Relaxed point defects in GeAs2 (Pbam)

Each is one defect in a periodic cell, named by the atoms that it adds and removes. Nearby atoms may have rearranged, and its site needn't be the most stable one. Unless it was free, the lattice is the bulk crystal's, which may come from another functional.

One interstitial H atom (As48Ge24H, charge +1), relaxed in r2SCAN+rVV10:
73
Lattice="0 10.3184 0 0 0 11.171 14.9918 0 0" pbc="T T T"
Ge 9.627 0.837 1.849
As 11.952 1.539 1.844
As 0.564 2.407 1.753
As 4.445 3.593 1.838
Ge 2.121 4.335 1.846
As 10.583 6.693 1.838
Ge 5.439 9.428 1.835
As 8.157 2.816 1.851
Ge 12.911 5.994 1.855
As 6.911 7.456 1.852
As 14.381 7.971 1.852
As 3.112 8.739 1.863
As 6.064 0.536 3.719
As 1.717 1.438 3.71
Ge 4.185 2.085 3.723
Ge 11.529 3.069 3.715
As 9.224 4.086 3.723
As 13.505 4.533 3.714
As 1.52 5.776 3.723
As 5.832 6.192 3.709
Ge 3.53 7.204 3.717
Ge 10.996 8.222 3.71
As 13.302 9.239 3.721
As 9.037 9.698 3.71
H 1.376 10.281 3.7
Ge 9.628 0.835 5.577
As 11.953 1.539 5.569
As 8.158 2.815 5.578
As 4.449 3.592 5.622
Ge 2.125 4.333 5.592
Ge 12.914 5.996 5.578
As 10.584 6.693 5.567
As 6.911 7.456 5.578
As 14.383 7.974 5.576
As 3.109 8.75 5.578
Ge 5.439 9.429 5.598
As 0.57 2.398 5.684
As 6.02 0.597 7.444
As 1.707 1.04 7.448
Ge 11.527 3.069 7.44
As 9.221 4.086 7.448
As 13.504 4.533 7.438
As 5.804 6.213 7.43
Ge 3.501 7.235 7.45
Ge 11.007 8.227 7.435
As 13.312 9.246 7.445
As 9.035 9.69 7.435
Ge 4.028 2.031 7.459
As 1.52 5.776 7.457
Ge 9.627 0.836 9.296
As 11.955 1.539 9.293
As 0.627 2.329 9.3
As 8.151 2.811 9.298
As 4.453 3.58 9.314
Ge 2.13 4.293 9.3
Ge 12.92 6.001 9.302
As 10.588 6.694 9.291
As 6.886 7.469 9.3
As 14.392 7.977 9.298
As 3.09 8.775 9.311
Ge 5.425 9.453 9.302
As 1.699 1.048 11.149
As 6.017 0.598 11.166
Ge 4.025 2.034 11.157
Ge 11.525 3.07 11.161
As 9.219 4.086 11.165
As 13.503 4.532 11.16
As 1.518 5.771 11.152
As 5.814 6.205 11.158
Ge 3.506 7.222 11.152
Ge 11.007 8.231 11.159
As 13.316 9.245 11.166
As 9.036 9.694 11.156

One interstitial H atom (As48Ge24H, charge -1), relaxed in r2SCAN+rVV10:
73
Lattice="0 10.3184 0 0 0 11.171 14.9918 0 0" pbc="T T T"
Ge 4.01 2.119 0.027
Ge 11.519 3.098 0.001
As 9.219 4.1 0.015
As 1.518 5.826 0.002
As 13.297 9.275 0.003
As 5.711 6.114 0.124
As 10.558 6.74 1.85
As 6.849 7.534 1.832
Ge 5.396 9.531 1.835
Ge 9.599 0.86 1.854
As 11.93 1.565 1.855
As 0.606 2.388 1.86
As 8.13 2.839 1.86
As 4.402 3.634 1.919
Ge 2.091 4.362 1.872
Ge 12.883 6.031 1.859
As 14.367 7.999 1.856
As 3.076 8.798 1.86
As 5.96 0.641 3.731
As 1.632 1.084 3.72
Ge 3.957 2.065 3.734
Ge 11.512 3.106 3.72
As 9.204 4.105 3.727
As 13.49 4.574 3.719
As 1.497 5.829 3.733
As 5.811 6.29 3.712
Ge 3.49 7.282 3.727
Ge 10.986 8.275 3.718
As 13.301 9.277 3.726
As 9.007 9.725 3.721
Ge 9.599 0.867 5.588
As 11.93 1.569 5.572
As 0.61 2.385 5.596
As 8.12 2.836 5.582
As 4.409 3.632 5.566
Ge 2.096 4.36 5.587
Ge 12.887 6.035 5.585
As 10.562 6.742 5.572
As 6.844 7.521 5.611
As 14.37 8.002 5.582
As 3.083 8.81 5.604
Ge 5.405 9.533 5.626
As 5.693 6.124 7.305
As 1.702 1.11 7.443
Ge 4.017 2.114 7.441
Ge 11.519 3.102 7.44
As 9.213 4.099 7.44
As 13.493 4.573 7.442
Ge 10.983 8.28 7.44
As 8.998 9.726 7.447
As 5.971 0.67 7.492
As 1.519 5.829 7.456
Ge 3.493 7.308 7.484
As 13.3 9.277 7.452
Ge 9.604 0.868 9.305
As 11.938 1.568 9.297
As 0.626 2.38 9.311
As 8.129 2.849 9.306
As 4.418 3.643 9.327
Ge 2.1 4.357 9.311
H 7.417 5.25 9.288
Ge 12.9 6.036 9.308
As 10.573 6.739 9.295
As 7.067 6.787 9.303
As 14.383 8.007 9.305
As 3.162 8.876 9.328
Ge 5.627 9.349 9.329
Ge 3.502 7.292 11.143
As 5.962 0.675 11.153
As 1.698 1.112 11.169
As 13.491 4.569 11.168
Ge 10.983 8.276 11.167
As 8.997 9.721 11.158

One interstitial H atom (As48Ge24H, atomic moments summing to 0.5 μB), relaxed in r2SCAN+rVV10:
73
Lattice="0 10.3184 0 0 0 11.171 14.9918 0 0" pbc="T T T"
Ge 4.01 2.027 0.002
Ge 11.53 3.078 -0.001
As 9.221 4.09 0.001
Ge 11.01 8.248 0.001
As 13.332 9.245 0.01
As 9.028 9.704 0.001
As 0.47 2.424 1.666
Ge 2.089 4.306 1.836
As 6.927 7.411 1.835
As 14.427 7.959 1.844
Ge 5.496 9.413 1.848
Ge 9.605 0.852 1.866
As 11.938 1.543 1.858
As 8.141 2.835 1.862
As 4.407 3.554 1.878
Ge 12.928 6.003 1.855
As 10.606 6.704 1.854
As 3.156 8.741 1.87
H 1.252 0.045 3.709
As 6.205 0.51 3.704
As 1.612 1.524 3.701
Ge 4.151 1.952 3.735
Ge 11.528 3.082 3.724
As 9.223 4.101 3.73
As 13.514 4.538 3.718
As 1.513 5.766 3.713
As 5.844 6.157 3.699
Ge 3.54 7.178 3.709
Ge 11.033 8.252 3.711
As 13.366 9.22 3.726
As 9.011 9.702 3.722
As 3.15 8.753 5.549
Ge 9.609 0.848 5.582
As 11.941 1.545 5.577
As 8.149 2.835 5.587
As 4.417 3.577 5.581
Ge 2.097 4.315 5.589
Ge 12.929 6.005 5.585
As 10.607 6.706 5.56
As 6.924 7.414 5.576
As 14.424 7.965 5.599
Ge 5.494 9.417 5.562
As 0.485 2.427 5.744
As 6.015 0.594 7.427
As 1.678 1.047 7.43
Ge 4.015 2.033 7.431
Ge 11.529 3.079 7.449
As 5.816 6.186 7.434
Ge 3.524 7.233 7.43
Ge 11.008 8.241 7.433
As 13.324 9.246 7.447
As 9.028 9.702 7.442
As 9.223 4.097 7.459
As 13.504 4.546 7.454
As 1.539 5.781 7.454
Ge 9.621 0.842 9.307
As 11.95 1.543 9.301
As 0.636 2.326 9.296
As 8.147 2.818 9.306
As 4.453 3.552 9.313
Ge 2.141 4.293 9.296
Ge 12.895 6.02 9.305
As 10.573 6.724 9.297
As 6.893 7.466 9.294
As 14.392 7.978 9.305
As 3.105 8.765 9.298
Ge 5.435 9.452 9.293
As 1.673 1.046 11.149
As 1.535 5.775 11.147
As 5.818 6.179 11.139
As 6.014 0.592 11.161
As 13.506 4.547 11.152
Ge 3.524 7.222 11.151
